Relaxed structures: Fm-3m TiN(100) on Pm-3m MgPd(110)

3 cells of TiN(100) on 2 of MgPd(110), with [011] along [001]; the film is strained by +5.0% and −1.0% in the plane and −0.6% along its normal. The learned potential PET-MAD placed the film on the substrate, for up to three pairs of terminations. DFT then relaxed up to 6 Å on each side of the interface, with the rest of the substrate held and the rest of the film rigid, and the same atoms of each slab alone.

The strained slab of Fm-3m TiN(100) alone (18 N and 18 Ti atoms), relaxed in r2SCAN+rVV10:
36
Lattice="3.1422 0 0 0 8.8875 0 0 0 24" pbc="T T F"
N 3.14 2.245 6.748
N 3.14 5.208 6.748
N 3.14 8.17 6.748
Ti 1.569 0.764 6.9
Ti 1.569 3.727 6.9
Ti 1.568 6.689 6.9
N 1.569 0.764 8.853
Ti 3.14 2.246 8.907
N 1.569 3.727 8.853
Ti 3.14 5.208 8.907
N 1.569 6.689 8.853
Ti 3.14 8.17 8.907
Ti 1.569 0.764 10.951
N 3.14 2.246 10.985
Ti 1.569 3.727 10.951
N 3.14 5.208 10.986
Ti 1.569 6.689 10.951
N 3.14 8.171 10.985
N 1.571 0.764 13.037
N 1.571 3.726 13.037
N 1.571 6.689 13.037
Ti 3.138 2.246 13.06
Ti 3.138 5.208 13.06
Ti 3.138 8.171 13.06
Ti 1.569 0.763 15.13
N 0 2.245 15.149
Ti 1.569 3.726 15.13
N 0 5.207 15.149
Ti 1.569 6.688 15.13
N 0 8.17 15.149
Ti 0 2.244 17.11
Ti 0 5.206 17.11
Ti 0 8.169 17.11
N 1.573 0.764 17.27
N 1.573 3.727 17.27
N 1.573 6.689 17.27
